Relaxed point defects in Sc6IrO12 (R-3)

Each is one defect in a periodic cell, named by the atoms that it adds and removes. Nearby atoms may have rearranged, and its site needn't be the most stable one. Unless it was free, the lattice is the bulk crystal's, which may come from another functional.

One interstitial He atom (HeIr4O48Sc24), relaxed in r2SCAN with the lattice free:
77
Lattice="-4.6208 8.0025 -8.7359 13.8632 -8.0023 8.7357 -13.8632 2.6665 -14.5603" pbc="T T T"
He -13.862 8.004 -20.008
O -14.883 6.716 -18.484
O -12.237 7.753 -18.486
Sc -11.392 5.619 -17.249
O -13.25 6.486 -16.43
O -8.473 3.598 -15.108
O -11.134 5.538 -15.113
Sc -10.557 3.612 -14.803
Sc -7.084 5.055 -14.793
Sc -10.071 7.329 -14.802
O -6.226 2.925 -13.547
O -10.234 4.049 -12.691
O -7.627 5.127 -12.685
O -8.094 1.602 -12.237
Sc -10.08 2.027 -11.905
Sc -5.928 6.282 -11.886
Ir -9.24 5.341 -11.653
Sc -3.792 0.67 -11.422
Sc -6.767 2.954 -11.425
O -5.755 1.121 -11.113
O -2.714 2.469 -11.114
O -5.387 4.417 -11.111
O -8.623 3.837 -10.622
O -5.628 6.725 -9.777
O -0.598 1.527 -9.741
O -3.841 0.926 -9.288
O -6.514 2.867 -9.286
O -3.499 4.21 -9.287
Sc -5.932 0.936 -8.975
Sc -2.466 2.399 -8.978
Sc -5.46 4.67 -8.976
Ir 0.005 -0.006 -8.711
Sc -3.292 -0.943 -8.51
O -2.727 -2.873 -8.195
O -5.379 -0.93 -8.2
O -1.121 3.803 -8.193
O -1.604 0.222 -7.688
O 1.021 1.26 -7.7
O -4.033 6.504 -7.715
O -0.609 -3.824 -6.874
O -5.599 1.376 -6.867
O -3.005 2.458 -6.869
O -3.49 -1.128 -6.369
O 0.813 3.54 -6.411
O -1.96 5.534 -6.407
Sc -1.332 3.599 -6.081
Ir -4.618 2.665 -5.828
Sc 0.845 -2.003 -5.589
Sc -2.147 0.269 -5.586
Sc 1.316 1.718 -5.59
O -1.116 -1.542 -5.284
O 1.904 -0.207 -5.287
O -0.778 1.752 -5.288
O 1.005 -4.048 -4.801
O -3.995 1.165 -4.795
O 4.004 -1.162 -3.955
O 0.777 -1.74 -3.457
O -1.894 0.204 -3.457
O 1.123 1.543 -3.46
Sc 2.155 -0.271 -3.151
Sc -0.839 2.006 -3.15
Sc 1.316 -3.607 -2.686
Sc 5.458 0.676 -2.683
O 3.499 1.131 -2.379
O 3.01 -2.451 -1.887
O 5.607 -1.372 -1.884
O 1.616 -0.226 -1.041
Ir -0.001 0.009 -0.013
Sc 5.456 -4.69 0.219
Sc 2.455 -2.382 0.224
Sc 5.946 -0.929 0.223
O 6.515 -2.866 0.536
O 3.844 -0.922 0.541
O 8.622 -3.829 1.872
Sc 6.79 -2.949 2.65
O 7.639 -5.128 3.942
O 10.233 -4.051 3.941

One interstitial P atom (Ir6O72PSc36), relaxed in r2SCAN with the lattice free:
115
Lattice="-9.2162 -0.0346 -0.0229 4.5565 -8.0043 -8.7787 18.4414 -5.2694 11.7575" pbc="T T T"
Ir 4.535 -8.014 -8.724
O 2.926 -7.814 -7.728
O -1.124 -6.676 -6.894
Sc -0.887 -8.674 -6.099
Sc -3.32 -6.353 -5.683
Sc 2.448 -7.755 -5.636
O 3.443 -9.571 -5.338
O 6.405 -8.2 -5.325
O 3.798 -6.209 -5.324
O 0.621 -6.743 -4.882
O -1.761 -5.056 -4.934
O 8.569 -9.042 -3.957
O -5.729 -3.989 -3.829
O 5.328 -9.739 -3.469
O 2.681 -7.801 -3.526
O 5.698 -6.428 -3.498
Sc 3.233 -9.723 -3.173
Sc 6.717 -8.246 -3.183
Sc 3.736 -6.025 -3.146
Ir -4.63 -2.678 -2.83
Sc 0.748 -7.347 -2.738
Sc -2.171 -5.032 -2.718
Sc 1.352 -3.624 -2.701
O 8.031 -6.817 -2.386
O 1.834 -5.574 -2.392
O -0.723 -3.629 -2.398
O 7.58 -10.537 -1.946
O 10.185 -9.308 -1.938
O -4.017 -4.204 -1.854
O -6.27 -2.414 -1.853
O 12.745 -9.278 -1.068
O 6.224 -8.281 -1.095
O 3.972 -6.491 -1.094
O -1.014 -1.352 -0.987
O 9.894 -7.031 -0.528
O 7.337 -5.086 -0.533
O 1.14 -3.844 -0.539
Sc 12.953 -11.277 -0.184
Sc 7.819 -7.036 -0.224
Sc 2.126 -5.663 -0.23
Sc -0.793 -3.348 -0.21
Ir 4.584 -8.016 -0.118
Sc 7.048 -10.401 0.127
Sc 10.477 -8.942 0.1
Sc 5.435 -4.636 0.221
Sc -3.278 -0.971 0.225
Sc 2.454 -2.414 0.258
O 11.018 -10.861 0.529
O 8.408 -8.943 0.519
O -5.373 -0.956 0.521
O 17.279 -12.136 0.586
O 3.473 -4.232 0.572
O -2.726 -2.894 0.578
O 14.369 -9.562 0.899
O 12.12 -7.716 0.894
O 5.684 -6.706 0.881
O 0.602 -1.618 1.031
O -0.666 -3.951 1.934
O 13.126 -11.636 2.015
O 1.716 -5.639 1.986
O 8.09 -6.748 2.056
O 19.166 -12.348 2.426
O 16.454 -10.418 2.377
O 10.299 -9.079 2.37
O 5.373 -4.451 2.399
O 2.766 -2.46 2.4
O -3.488 -1.124 2.39
Sc 8.337 -8.75 2.644
Sc 11.247 -10.93 2.684
Sc 3.275 -4.341 2.735
Sc 6.723 -2.905 2.711
Sc 17.09 -12.358 2.77
Sc 11.495 -7.495 2.831
Sc 14.5 -10.224 2.863
Sc 6.167 -6.246 2.872
Ir 9.212 -5.336 3.026
Sc 0.842 -2.021 3.151
O 15.18 -8.235 3.429
O 4.088 -6.662 3.44
O 12.847 -9.065 3.497
O 1.079 -4.019 3.946
O 14.722 -11.92 4.051
O 9.929 -6.796 4.08
O 7.545 -5.2 4.076
P 13.806 -7.965 4.416
O 20.067 -10.73 4.756
O 17.684 -9.133 4.752
O 3.674 -4.044 4.758
O 6.245 -2.846 4.803
O 14.765 -6.864 5.335
O 14.308 -9.303 5.369
O 12.432 -7.694 5.403
Ir 18.401 -10.593 5.806
Ir 4.636 -2.646 5.799
Sc 12.229 -9.718 5.938
Sc 16.118 -8.435 6.001
Sc 13.113 -5.706 5.969
Sc 7.149 -5.034 6.126
Sc 10.522 -3.572 6.062
Sc 10.06 -7.214 6.165
O 8.097 -6.885 6.439
O 8.446 -3.581 6.407
O 11.159 -5.512 6.455
O 19.523 -9.181 6.777
O 5.271 -4.328 6.794
O 15.493 -8.213 7.939
O 13.243 -6.367 7.933
O 10.334 -3.793 8.246
O 9.989 -7.021 8.291
O 7.378 -5.104 8.28
Sc 17.135 -6.987 8.733
Sc 11.348 -5.563 8.683
Sc 14.66 -4.653 9.016
O 14.867 -6.652 9.9
O 10.817 -5.427 10.755

One interstitial N atom (Ir6NO72Sc36, net moment 1 μB), relaxed in r2SCAN with the lattice free:
115
Lattice="9.2943 -0.0374 -0.0164 13.8935 7.9483 8.7029 18.5895 -5.4196 11.6115" pbc="T T T"
O 7.762 -0.163 1.074
O 3.348 1.374 1.941
Sc 13.083 -0.694 2.67
Sc 10.655 1.643 3.132
Sc 7.198 0.173 3.176
O 8.19 -1.629 3.471
O 11.175 -0.293 3.471
O 8.556 1.717 3.482
O 14.555 1.169 3.79
O 12.214 2.841 4.016
O 8.303 4.041 4.75
O 13.348 -1.178 4.771
O 16.654 0.12 5.246
O 10.071 -1.809 5.281
O 10.394 1.442 5.312
Sc 17.288 -1.809 5.572
Sc 11.444 -0.346 5.594
Sc 17.746 1.939 5.56
Ir 13.944 -2.708 5.793
Sc 14.757 0.627 5.981
Sc 15.185 4.326 5.994
Sc 11.73 2.875 6.05
O 12.805 1.08 6.327
O 15.836 2.411 6.301
O 13.112 4.356 6.333
O 12.316 -2.485 6.821
O 14.922 -1.416 6.823
O 19.176 3.765 6.804
O 16.93 5.484 6.808
O 17.604 -1.356 7.648
O 12.986 6.627 7.61
O 20.196 -0.282 7.68
O 17.948 1.445 7.671
O 14.697 0.89 8.13
O 15.036 4.142 8.147
O 21.287 2.78 8.163
Sc 21.906 0.868 8.44
Sc 16.077 2.351 8.448
Sc 22.368 4.581 8.445
Sc 17.761 -3.418 8.475
Ir 18.567 -0.068 8.696
Ir 13.899 7.915 8.705
Sc 21.061 -2.472 8.924
Sc 15.221 -0.957 8.896
Sc 19.392 3.256 8.916
Sc 16.402 5.552 8.92
Sc 19.844 6.963 8.949
O 22.129 -4.267 9.241
O 15.838 -2.898 9.175
O 22.425 -0.999 9.215
O 17.43 3.737 9.23
O 20.462 5.048 9.226
O 17.773 7.043 9.254
O 19.175 -1.603 9.718
O 16.951 0.146 9.717
O 19.537 1.217 9.743
O 23.901 6.383 9.696
O 22.222 1.299 10.545
O 17.897 -3.946 10.59
O 24.829 2.353 10.563
O 22.595 4.086 10.564
O 24.327 -1.135 10.983
O 24.057 -4.483 11.082
O 21.302 -2.541 11.068
O 19.324 3.524 11.054
O 25.95 5.436 11.056
O 19.658 6.783 11.102
Sc 25.392 -2.925 11.197
Sc 26.534 3.518 11.347
Sc 21.932 -4.463 11.378
Sc 22.348 -0.719 11.35
Sc 20.711 4.972 11.366
Ir 23.204 2.576 11.595
Sc 19.401 -2.071 11.811
Sc 25.686 0.213 11.827
Sc 19.85 1.664 11.835
Sc 24.045 5.875 11.821
O 26.73 -1.589 12.124
O 20.436 -0.255 12.11
O 27.063 1.661 12.148
O 28.739 -4.149 12.649
O 23.819 1.065 12.635
O 21.58 2.798 12.619
O 24.199 3.848 12.64
N 24.383 -2.846 13.219
O 25.429 -3.541 13.374
O 22.44 -1.211 13.47
O 26.846 3.963 13.458
O 29.462 4.993 13.483
O 28.687 -1.854 13.951
O 25.957 0.092 13.982
O 28.964 1.452 13.954
Sc 26.732 -1.781 14.301
Sc 29.994 -0.325 14.261
Sc 27.003 1.925 14.287
Ir 32.358 -2.748 14.468
Sc 30.321 2.842 14.728
Sc 24.51 4.289 14.75
Sc 24.055 0.579 14.753
O 31.38 1.037 15.024
O 31.714 4.275 15.049
O 25.126 2.372 15.058
O 33.415 -1.474 15.528
O 28.441 3.725 15.528
O 29.453 -0.255 16.368
O 27.234 1.433 16.406
O 33.282 0.804 16.866
O 30.56 2.745 16.866
O 33.614 4.067 16.866
Sc 31.2 0.822 17.16
Sc 34.663 2.261 17.192
Ir 37.147 -0.127 17.407
Sc 28.672 3.212 17.632
O 38.112 1.149 18.468
O 34.137 2.383 19.286

One interstitial Ni atom (Ir6NiO72Sc36, net moment 2 μB), relaxed in r2SCAN with the lattice free:
115
Lattice="-9.2518 -0.011 -0.0043 4.6123 -7.9967 -8.738 18.5026 -5.3071 11.6569" pbc="T T T"
O 3.022 -7.875 -7.685
O -1.108 -6.659 -6.867
Sc -0.868 -8.643 -6.078
Sc 2.445 -7.734 -5.601
Sc -3.335 -6.27 -5.611
O 3.505 -9.54 -5.3
O 6.479 -8.196 -5.281
O 3.812 -6.259 -5.263
O -1.71 -5.024 -4.869
O 0.578 -6.832 -4.816
O 8.595 -9.123 -3.94
O -5.637 -3.969 -3.881
O 2.677 -7.816 -3.467
O 5.733 -6.426 -3.467
O 5.373 -9.728 -3.444
Sc 3.298 -9.726 -3.169
Sc 6.742 -8.239 -3.165
Sc 3.758 -6.034 -3.147
Ir 9.237 -10.632 -2.943
Ir -4.616 -2.665 -2.877
Sc 0.792 -7.32 -2.688
Sc -2.155 -5.031 -2.718
Sc 1.359 -3.625 -2.716
O 8.091 -6.844 -2.384
O 1.869 -5.56 -2.381
O -0.726 -3.607 -2.393
O 7.622 -10.501 -1.903
O 10.193 -9.374 -1.862
O -3.992 -4.157 -1.851
O -6.234 -2.441 -1.865
O 12.869 -9.284 -1.072
O 6.222 -8.23 -1.065
O 3.979 -6.514 -1.078
O -0.954 -1.286 -1.063
O 9.966 -7.053 -0.532
O 7.37 -5.1 -0.545
O 1.149 -3.816 -0.541
Sc 13.015 -11.315 -0.231
Sc 7.881 -7.035 -0.209
Sc 2.144 -5.64 -0.211
Sc -0.803 -3.35 -0.241
Ir 4.604 -8.006 -0.053
Ir 0.002 -0.027 0.018
Sc 7.077 -10.402 0.184
Sc 10.497 -8.928 0.212
Sc 5.482 -4.626 0.222
Sc 2.498 -2.421 0.24
Sc -3.31 -0.944 0.24
O 17.39 -12.17 0.525
O 11.125 -10.842 0.525
O 8.422 -8.92 0.529
O 3.507 -4.234 0.541
O -2.689 -2.854 0.537
O -5.385 -0.942 0.514
O 14.457 -9.516 0.976
O 12.221 -7.764 0.963
O 5.625 -6.702 0.951
O 0.644 -1.537 1.014
O 1.698 -5.647 1.939
O -0.59 -3.839 1.887
O 13.248 -11.736 1.955
O 8.101 -6.648 1.969
O 16.541 -10.481 2.34
O 10.308 -9.06 2.347
O 5.428 -4.401 2.337
O 19.296 -12.365 2.37
O 2.76 -2.464 2.356
O -3.517 -1.13 2.37
Sc 17.221 -12.372 2.696
Sc 11.361 -10.848 2.68
Sc 8.31 -8.69 2.66
Sc 3.322 -4.4 2.681
Sc 6.795 -2.925 2.676
Ir 9.251 -5.306 2.948
Sc 14.612 -10.175 3.001
Sc 11.579 -7.529 2.985
Sc 6.146 -6.228 2.993
Sc 0.856 -2.027 3.147
O 12.738 -9.365 3.41
O 15.615 -8.254 3.417
O 3.963 -6.325 3.436
O 1.097 -4.012 3.937
O 14.801 -12.046 3.992
O 9.868 -6.794 4.002
O 7.584 -5.049 3.979
Ni 13.871 -7.983 4.365
O 17.874 -9.173 4.73
O 3.69 -3.933 4.735
O 20.159 -10.917 4.752
O 6.218 -2.784 4.76
O 14.528 -9.652 5.291
O 12.129 -7.712 5.315
O 5.753 -6.613 5.317
Sc 12.345 -9.75 5.735
Sc 16.163 -8.437 5.746
Sc 13.131 -5.792 5.732
Ir 18.491 -10.66 5.783
Sc 7.129 -5.13 6.048
Sc 10.521 -3.594 6.035
Sc 10.18 -7.287 6.067
O 8.182 -6.917 6.38
O 11.201 -5.486 6.391
O 8.447 -3.602 6.362
O 19.641 -9.318 6.762
O 5.242 -4.242 6.772
O 15.521 -8.203 7.769
O 13.286 -6.449 7.757
O 10.069 -7.058 8.198
O 7.365 -5.136 8.202
O 10.352 -3.796 8.207
Sc 17.246 -7.039 8.52
Sc 11.413 -5.575 8.543
Sc 14.727 -4.652 8.962
O 14.874 -6.683 9.804
O 10.869 -5.476 10.63

One interstitial Mg atom (Ir6MgO72Sc36), relaxed in r2SCAN with the lattice free:
115
Lattice="-9.2464 -0.0102 -0.0053 4.6093 -7.9964 -8.758 18.4936 -5.3103 11.6881" pbc="T T T"
O 3.025 -7.886 -7.694
O -1.099 -6.661 -6.892
Sc -0.872 -8.643 -6.093
Sc 2.444 -7.742 -5.61
Sc -3.351 -6.249 -5.626
O 3.506 -9.541 -5.312
O 6.471 -8.189 -5.298
O 3.798 -6.256 -5.269
O -1.702 -5.029 -4.878
O 0.581 -6.828 -4.834
O 8.585 -9.12 -3.948
O -5.65 -3.968 -3.861
O 5.371 -9.727 -3.453
O 2.67 -7.822 -3.476
O 5.726 -6.413 -3.479
Sc 3.295 -9.732 -3.18
Sc 6.732 -8.227 -3.185
Sc 3.75 -6.039 -3.151
Ir 9.231 -10.631 -2.955
Ir -4.611 -2.662 -2.865
Sc 0.783 -7.321 -2.697
Sc -2.154 -5.018 -2.724
Sc 1.371 -3.626 -2.715
O 8.08 -6.84 -2.392
O 1.862 -5.566 -2.383
O -0.714 -3.606 -2.394
O 7.618 -10.516 -1.91
O 10.179 -9.374 -1.867
O -6.226 -2.435 -1.852
O -3.988 -4.155 -1.844
O 12.857 -9.284 -1.086
O 6.215 -8.235 -1.083
O 3.977 -6.516 -1.092
O -0.944 -1.287 -1.063
O 9.949 -7.054 -0.537
O 7.373 -5.094 -0.547
O 1.155 -3.821 -0.539
Sc 13.005 -11.315 -0.235
Sc 7.864 -7.034 -0.215
Sc 2.143 -5.652 -0.212
Sc -0.794 -3.35 -0.238
Ir 4.6 -8.009 -0.071
Ir 0.004 -0.03 0.024
Sc 7.073 -10.408 0.175
Sc 10.475 -8.928 0.208
Sc 5.485 -4.622 0.22
Sc -3.306 -0.939 0.244
Sc 2.503 -2.434 0.255
O 17.386 -12.167 0.529
O 11.119 -10.838 0.525
O 8.402 -8.918 0.528
O 3.509 -4.248 0.549
O -2.681 -2.849 0.541
O -5.382 -0.943 0.518
O 12.203 -7.752 0.938
O 5.639 -6.703 0.925
O 14.438 -9.53 0.953
O 0.65 -1.541 1.018
O 1.691 -5.642 1.943
O -0.592 -3.843 1.898
O 13.238 -11.74 1.965
O 8.106 -6.649 1.975
O 16.521 -10.491 2.339
O 10.29 -9.051 2.344
O 5.437 -4.404 2.338
O 19.293 -12.364 2.378
O 2.764 -2.472 2.367
O -3.517 -1.13 2.376
Sc 17.222 -12.375 2.705
Sc 11.357 -10.821 2.684
Sc 8.274 -8.7 2.664
Sc 3.339 -4.422 2.69
Sc 6.791 -2.918 2.679
Sc 14.586 -10.204 2.972
Sc 11.555 -7.514 2.954
Sc 6.168 -6.228 2.965
Ir 9.247 -5.306 2.965
Sc 0.861 -2.027 3.157
O 12.743 -9.342 3.386
O 15.573 -8.252 3.382
O 3.968 -6.35 3.417
O 14.782 -12.042 4.012
O 9.88 -6.784 4.025
O 7.582 -5.066 4.002
O 1.088 -4.009 3.957
Mg 13.864 -7.985 4.379
O 17.848 -9.187 4.733
O 3.7 -3.939 4.74
O 20.147 -10.905 4.756
O 6.21 -2.775 4.763
O 14.514 -9.631 5.335
O 12.156 -7.719 5.376
O 5.739 -6.639 5.366
Ir 18.481 -10.665 5.792
Sc 12.315 -9.753 5.788
Sc 16.173 -8.457 5.804
Sc 13.142 -5.767 5.786
Sc 10.208 -7.281 6.088
Sc 7.125 -5.16 6.069
Sc 10.506 -3.596 6.053
O 8.192 -6.93 6.408
O 11.208 -5.48 6.418
O 8.436 -3.607 6.379
O 19.622 -9.322 6.782
O 5.244 -4.241 6.787
O 15.526 -8.219 7.819
O 13.29 -6.441 7.805
O 10.081 -7.063 8.225
O 7.363 -5.143 8.227
O 10.343 -3.804 8.228
Sc 17.254 -7.042 8.55
Sc 11.41 -5.573 8.577
Sc 14.724 -4.656 8.992
O 14.872 -6.686 9.844
O 10.864 -5.465 10.662

One interstitial Zn atom (Ir6O72Sc36Zn), relaxed in r2SCAN with the lattice free:
115
Lattice="-9.2581 -0.0118 -0.0051 4.614 -8.003 -8.7413 18.5158 -5.3099 11.6634" pbc="T T T"
O 3.024 -7.888 -7.688
O -1.109 -6.668 -6.871
Sc -0.872 -8.653 -6.081
Sc 2.445 -7.745 -5.603
Sc -3.341 -6.273 -5.612
O 3.507 -9.548 -5.302
O 6.484 -8.204 -5.282
O 3.807 -6.265 -5.263
O -1.705 -5.031 -4.866
O 0.579 -6.839 -4.818
O 8.6 -9.126 -3.941
O -5.643 -3.975 -3.878
O 2.676 -7.824 -3.467
O 5.735 -6.428 -3.468
O 5.375 -9.734 -3.445
Sc 3.3 -9.734 -3.17
Sc 6.745 -8.243 -3.167
Sc 3.759 -6.041 -3.147
Ir 9.243 -10.634 -2.944
Ir -4.619 -2.668 -2.876
Sc 0.79 -7.325 -2.689
Sc -2.158 -5.033 -2.718
Sc 1.361 -3.629 -2.715
O 8.095 -6.849 -2.384
O 1.87 -5.565 -2.381
O -0.725 -3.61 -2.394
O 7.625 -10.506 -1.904
O 10.196 -9.377 -1.861
O -3.994 -4.16 -1.851
O -6.236 -2.446 -1.864
O 12.876 -9.288 -1.072
O 6.223 -8.234 -1.067
O 3.981 -6.52 -1.08
O -0.951 -1.291 -1.065
O 9.97 -7.057 -0.532
O 7.375 -5.102 -0.545
O 1.15 -3.819 -0.542
Sc 13.023 -11.323 -0.231
Sc 7.884 -7.038 -0.211
Sc 2.145 -5.646 -0.213
Sc -0.803 -3.355 -0.242
Ir 4.606 -8.012 -0.055
Ir 0.002 -0.034 0.018
Sc 7.082 -10.412 0.182
Sc 10.501 -8.933 0.212
Sc 5.486 -4.627 0.221
Sc 2.5 -2.425 0.241
Sc -3.313 -0.946 0.239
O 17.401 -12.179 0.525
O 11.132 -10.849 0.525
O 8.422 -8.925 0.529
O 3.51 -4.239 0.542
O -2.689 -2.855 0.536
O -5.389 -0.946 0.513
O 5.63 -6.705 0.947
O 14.465 -9.526 0.972
O 12.226 -7.765 0.959
O 0.645 -1.541 1.015
O 1.692 -5.648 1.935
O -0.592 -3.84 1.887
O 13.26 -11.752 1.954
O 8.11 -6.647 1.968
O 16.547 -10.494 2.341
O 10.312 -9.062 2.345
O 5.437 -4.402 2.337
O 19.307 -12.377 2.37
O 2.761 -2.464 2.356
O -3.52 -1.132 2.37
Sc 17.235 -12.385 2.698
Sc 11.367 -10.85 2.677
Sc 8.307 -8.7 2.658
Sc 3.328 -4.406 2.681
Sc 6.8 -2.923 2.677
Sc 14.614 -10.205 2.99
Sc 11.571 -7.524 2.974
Sc 6.168 -6.223 2.983
Ir 9.258 -5.305 2.95
Sc 0.859 -2.026 3.15
O 12.739 -9.394 3.393
O 15.638 -8.253 3.4
O 3.949 -6.314 3.424
O 1.096 -4.011 3.94
O 14.807 -12.061 3.996
O 9.876 -6.791 4.006
O 7.592 -5.048 3.983
Zn 13.88 -7.989 4.369
O 17.885 -9.187 4.731
O 3.696 -3.929 4.737
O 20.168 -10.929 4.754
O 6.221 -2.78 4.762
O 14.554 -9.675 5.308
O 12.123 -7.725 5.337
O 5.763 -6.595 5.34
Sc 12.335 -9.766 5.749
Sc 13.146 -5.773 5.747
Ir 18.503 -10.673 5.787
Sc 16.189 -8.454 5.764
Sc 10.526 -3.593 6.04
Sc 10.196 -7.289 6.074
Sc 7.136 -5.139 6.056
O 8.191 -6.928 6.387
O 11.214 -5.483 6.397
O 8.453 -3.6 6.368
O 19.651 -9.331 6.77
O 5.243 -4.237 6.779
O 15.535 -8.213 7.778
O 13.296 -6.452 7.766
O 10.08 -7.064 8.204
O 7.371 -5.14 8.208
O 10.359 -3.799 8.212
Sc 17.26 -7.044 8.526
Sc 11.421 -5.578 8.551
Sc 14.737 -4.655 8.969
O 14.885 -6.689 9.809
O 10.878 -5.483 10.637

One interstitial B atom (BIr6O72Sc36, net moment 1 μB), relaxed in r2SCAN with the lattice free:
115
Lattice="-9.2923 -0.0406 -0.0115 4.6 -8.0316 -8.7036 18.5757 -5.2622 11.6131" pbc="T T T"
O 2.996 -7.89 -7.697
O -1.142 -6.676 -6.832
O 1.061 -9.126 -6.347
Sc -0.899 -8.62 -6.004
Sc 2.39 -7.628 -5.622
Sc -3.35 -6.277 -5.57
O 3.491 -9.531 -5.295
O 6.494 -8.174 -5.224
O 3.827 -6.27 -5.243
O 0.506 -6.889 -4.789
O -1.718 -5.071 -4.814
O 8.591 -9.101 -3.853
O -5.684 -4.009 -3.86
O 2.626 -7.838 -3.464
O 5.367 -9.732 -3.423
O 5.717 -6.412 -3.412
Sc 3.281 -9.741 -3.129
Sc 6.723 -8.212 -3.063
Sc 3.716 -6.069 -3.148
Ir 9.206 -10.67 -2.873
Sc -2.176 -4.984 -2.808
Sc 1.434 -3.643 -2.776
Sc 0.711 -7.374 -2.693
O 1.815 -5.602 -2.386
O 8.048 -6.741 -2.276
O -0.732 -3.603 -2.34
O 7.608 -10.57 -1.879
O 10.171 -9.394 -1.839
O -3.962 -4.182 -1.848
O -6.219 -2.485 -1.846
O -0.93 -1.2 -1.146
O 12.81 -9.314 -1.043
O 6.292 -8.376 -0.995
O 3.951 -6.453 -1.025
O 1.241 -3.799 -0.581
O 9.954 -7.087 -0.536
Sc -0.56 -3.048 -0.333
Sc 13.05 -11.33 -0.237
Sc 2.056 -5.713 -0.229
Sc 7.881 -7.12 -0.145
O 7.336 -5.027 -0.145
Ir 4.562 -8.121 -0.017
Sc 5.12 -5.062 -0.012
Sc 7.036 -10.395 0.212
Sc -3.327 -0.962 0.201
Sc 10.569 -8.949 0.251
Sc 2.56 -2.406 0.267
O 17.427 -12.195 0.519
O 11.15 -10.887 0.537
O 8.477 -8.977 0.548
O -2.506 -2.853 0.546
O -5.391 -0.958 0.526
O 3.473 -4.282 0.709
O 0.625 -1.596 0.943
O 14.457 -9.624 1.008
O 12.182 -7.722 0.989
O 5.599 -6.876 0.982
B 7.153 -4.204 1.029
O -0.886 -3.949 1.741
O 1.464 -5.593 1.814
O 13.257 -11.803 1.885
O 6.065 -4.557 1.923
O 8.154 -6.758 1.969
O 19.332 -12.393 2.378
O 16.59 -10.476 2.358
O 10.386 -9.14 2.376
O 2.76 -2.391 2.387
Sc 17.248 -12.368 2.675
Sc 11.4 -10.929 2.695
Sc 8.406 -8.743 2.677
Sc 2.912 -4.38 2.786
Sc -2.533 -2.75 2.833
Ir 13.905 -13.289 2.882
Ir 9.199 -5.385 2.912
Sc 14.7 -9.988 3.13
Sc 11.769 -7.691 3.084
Sc 6.015 -6.355 3.077
Sc 0.874 -1.881 3.154
O 3.892 -6.149 3.322
O 12.745 -9.524 3.444
O 15.774 -8.228 3.449
O 1.025 -3.977 3.803
O 9.98 -6.851 3.943
O 14.821 -12.045 3.976
O 7.676 -5.135 3.985
O 3.691 -3.913 4.703
O 20.231 -10.954 4.804
O 17.931 -9.138 4.758
O 6.258 -2.804 4.786
O 12.114 -7.721 5.232
O 5.786 -6.48 5.229
O 14.636 -9.701 5.279
Sc 13.137 -5.943 5.529
Sc 12.522 -9.687 5.595
Sc 16.081 -8.298 5.588
Ir 18.545 -10.621 5.778
Sc 10.187 -7.297 5.985
Sc 7.131 -5.08 6.04
Sc 10.564 -3.583 5.992
O 8.18 -6.897 6.321
O 11.24 -5.473 6.307
O 8.502 -3.572 6.306
O 19.697 -9.299 6.742
O 5.264 -4.176 6.795
O 15.568 -8.186 7.704
O 13.321 -6.486 7.659
O 10.124 -7.053 8.142
O 7.388 -5.123 8.143
O 10.402 -3.778 8.137
Sc 17.326 -6.999 8.418
Sc 11.461 -5.535 8.446
Ir 13.942 -7.944 8.714
Sc 14.792 -4.59 8.943
O 14.931 -6.651 9.747
O 10.925 -5.443 10.573
